Relaxed structures: Mg4TaNbN6

In Mg4TaNbN6, every Mg atom was replaced by Ca or Zn. Each began in the structure of Mg4TaNbN6, and the atoms and the lattice relaxed within its symmetry.

Mg4TaNbN6 (C2), relaxed in rVV10 (VASP):
{"group": "C2", "cell": {"a": 5.404, "b": 9.346, "c": 5.396, "beta": 109.66}, "sites": [["Mg", "2a", 0, 0.0009, 0], ["Mg", "2a", 0, 0.3365, 0], ["Mg", "2a", 0, 0.6619, 0], ["Mg", "2b", 0, 0.5007, 0.5], ["N", "4c", 0.2331, 0.999, 0.7396], ["N", "4c", 0.2481, 0.8263, 0.2658], ["N", "4c", 0.2485, 0.1733, 0.2657], ["Nb", "2b", 0, 0.1697, 0.5], ["Ta", "2b", 0, 0.8333, 0.5]]}

Mg4TaNbN6 (C2), relaxed in mBEEF (VASP):
{"group": "C2", "cell": {"a": 5.329, "b": 9.215, "c": 5.327, "beta": 109.66}, "sites": [["Mg", "2a", 0, 0.0006, 0], ["Mg", "2a", 0, 0.3362, 0], ["Mg", "2a", 0, 0.6625, 0], ["Mg", "2b", 0, 0.5007, 0.5], ["N", "4c", 0.2319, 0.9988, 0.739], ["N", "4c", 0.2477, 0.8259, 0.2668], ["N", "4c", 0.2486, 0.1739, 0.2666], ["Nb", "2b", 0, 0.1696, 0.5], ["Ta", "2b", 0, 0.8332, 0.5]]}

Mg4TaNbN6 (C2), relaxed in r2SCAN+D3(BJ)-ATM+SOC (our DFT code):
{"group": "C2", "cell": {"a": 5.339, "b": 9.233, "c": 5.332, "beta": 109.65}, "sites": [["Mg", "2a", 0, 0.0006, 0], ["Mg", "2a", 0, 0.3366, 0], ["Mg", "2a", 0, 0.6624, 0], ["Mg", "2b", 0, 0.5005, 0.5], ["N", "4c", 0.232, 0.999, 0.7386], ["N", "4c", 0.2475, 0.8262, 0.2665], ["N", "4c", 0.2489, 0.1739, 0.2663], ["Nb", "2b", 0, 0.169, 0.5], ["Ta", "2b", 0, 0.8329, 0.5]]}

Mg4TaNbN6 (C2), relaxed in HISS (our DFT code):
{"group": "C2", "cell": {"a": 5.325, "b": 9.207, "c": 5.328, "beta": 109.67}, "sites": [["Mg", "2a", 0, 0.0008, 0], ["Mg", "2a", 0, 0.3368, 0], ["Mg", "2a", 0, 0.662, 0], ["Mg", "2b", 0, 0.5006, 0.5], ["N", "4c", 0.2292, 0.9993, 0.7369], ["N", "4c", 0.2477, 0.1748, 0.2687], ["N", "4c", 0.2478, 0.8247, 0.2688], ["Nb", "2b", 0, 0.1694, 0.5], ["Ta", "2b", 0, 0.8329, 0.5]]}

Mg4TaNbN6 (C2), relaxed in HSE06 (VASP):
{"group": "C2", "cell": {"a": 5.336, "b": 9.228, "c": 5.336, "beta": 109.65}, "sites": [["Mg", "2a", 0, 0.0008, 0], ["Mg", "2a", 0, 0.3366, 0], ["Mg", "2a", 0, 0.662, 0], ["Mg", "2b", 0, 0.5006, 0.5], ["N", "4c", 0.2305, 0.9992, 0.7377], ["N", "4c", 0.2478, 0.1742, 0.2677], ["N", "4c", 0.2481, 0.8252, 0.2677], ["Nb", "2b", 0, 0.1696, 0.5], ["Ta", "2b", 0, 0.8331, 0.5]]}

Ca4TaNbN6 (C2), unstable to distortion according to a learned potential, relaxed in PBEsol (our DFT code):
{"group": "C2", "cell": {"a": 5.64, "b": 9.765, "c": 5.817, "beta": 109.06}, "sites": [["Ca", "2a", 0, 0.0005, 0], ["Ca", "2a", 0, 0.3356, 0], ["Ca", "2a", 0, 0.664, 0], ["Ca", "2b", 0, 0.5004, 0.5], ["N", "4c", 0.2066, 0.9989, 0.7151], ["N", "4c", 0.2457, 0.8171, 0.2865], ["N", "4c", 0.2465, 0.183, 0.2862], ["Nb", "2b", 0, 0.1685, 0.5], ["Ta", "2b", 0, 0.8331, 0.5]]}

Ca4TaNbN6 (C2), unstable to distortion according to a learned potential, relaxed in rVV10 (VASP):
{"group": "C2", "cell": {"a": 5.729, "b": 9.961, "c": 5.9, "beta": 108.97}, "sites": [["Ca", "2a", 0, 0.002, 0], ["Ca", "2a", 0, 0.3347, 0], ["Ca", "2a", 0, 0.663, 0], ["Ca", "2b", 0, 0.5044, 0.5], ["N", "4c", 0.2087, 0.993, 0.7169], ["N", "4c", 0.2415, 0.1803, 0.285], ["N", "4c", 0.2487, 0.816, 0.287], ["Nb", "2b", 0, 0.1766, 0.5], ["Ta", "2b", 0, 0.8406, 0.5]]}

Ca4TaNbN6 (C2), unstable to distortion according to a learned potential, relaxed in mBEEF (VASP) (doubtful: this method may have relaxed the cell to another structure than the given one):
{"group": "C2", "cell": {"a": 5.681, "b": 10.017, "c": 5.885, "beta": 108.43}, "sites": [["Ca", "2a", 0, 0.0026, 0], ["Ca", "2a", 0, 0.333, 0], ["Ca", "2a", 0, 0.6633, 0], ["Ca", "2b", 0, 0.5085, 0.5], ["N", "4c", 0.2081, 0.9862, 0.7161], ["N", "4c", 0.2324, 0.1777, 0.2846], ["N", "4c", 0.25, 0.815, 0.292], ["Nb", "2b", 0, 0.1854, 0.5], ["Ta", "2b", 0, 0.8494, 0.5]]}

Ca4TaNbN6 (C2), unstable to distortion according to a learned potential, relaxed in r2SCAN+D3(BJ)-ATM+SOC (our DFT code):
{"group": "C2", "cell": {"a": 5.66, "b": 9.806, "c": 5.839, "beta": 109.06}, "sites": [["Ca", "2a", 0, 0.001, 0], ["Ca", "2a", 0, 0.3357, 0], ["Ca", "2a", 0, 0.6633, 0], ["Ca", "2b", 0, 0.5017, 0.5], ["N", "4c", 0.2061, 0.9967, 0.715], ["N", "4c", 0.2451, 0.1828, 0.2864], ["N", "4c", 0.2463, 0.8162, 0.2874], ["Nb", "2b", 0, 0.1713, 0.5], ["Ta", "2b", 0, 0.8355, 0.5]]}

Ca4TaNbN6 (C2), unstable to distortion according to a learned potential, relaxed in HISS (our DFT code):
{"group": "C2", "cell": {"a": 5.646, "b": 9.794, "c": 5.843, "beta": 109.03}, "sites": [["Ca", "2a", 0, 0.0016, 0], ["Ca", "2a", 0, 0.3354, 0], ["Ca", "2a", 0, 0.663, 0], ["Ca", "2b", 0, 0.5029, 0.5], ["N", "4c", 0.2037, 0.9953, 0.7139], ["N", "4c", 0.2424, 0.1832, 0.2884], ["N", "4c", 0.2476, 0.8142, 0.2899], ["Nb", "2b", 0, 0.1739, 0.5], ["Ta", "2b", 0, 0.8376, 0.5]]}

Ca4TaNbN6 (C2), unstable to distortion according to a learned potential, relaxed in HSE06 (VASP):
{"group": "C2", "cell": {"a": 5.663, "b": 9.84, "c": 5.858, "beta": 108.97}, "sites": [["Ca", "2a", 0, 0.002, 0], ["Ca", "2a", 0, 0.3348, 0], ["Ca", "2a", 0, 0.6631, 0], ["Ca", "2b", 0, 0.5042, 0.5], ["N", "4c", 0.205, 0.9934, 0.7146], ["N", "4c", 0.2411, 0.182, 0.2877], ["N", "4c", 0.2487, 0.8144, 0.2895], ["Nb", "2b", 0, 0.1763, 0.5], ["Ta", "2b", 0, 0.8399, 0.5]]}

Ca4TaNbN6 (C2), unstable to distortion according to a learned potential, relaxed in optB88-vdW (CP2K):
{"group": "C2", "cell": {"a": 5.702, "b": 9.878, "c": 5.873, "beta": 109.1}, "sites": [["Ca", "2a", 0, 0.0009, 0], ["Ca", "2a", 0, 0.3355, 0], ["Ca", "2a", 0, 0.6633, 0], ["Ca", "2b", 0, 0.5015, 0.5], ["N", "4c", 0.2066, 0.9962, 0.715], ["N", "4c", 0.2455, 0.817, 0.2872], ["N", "4c", 0.2469, 0.183, 0.2864], ["Nb", "2b", 0, 0.171, 0.5], ["Ta", "2b", 0, 0.8351, 0.5]]}
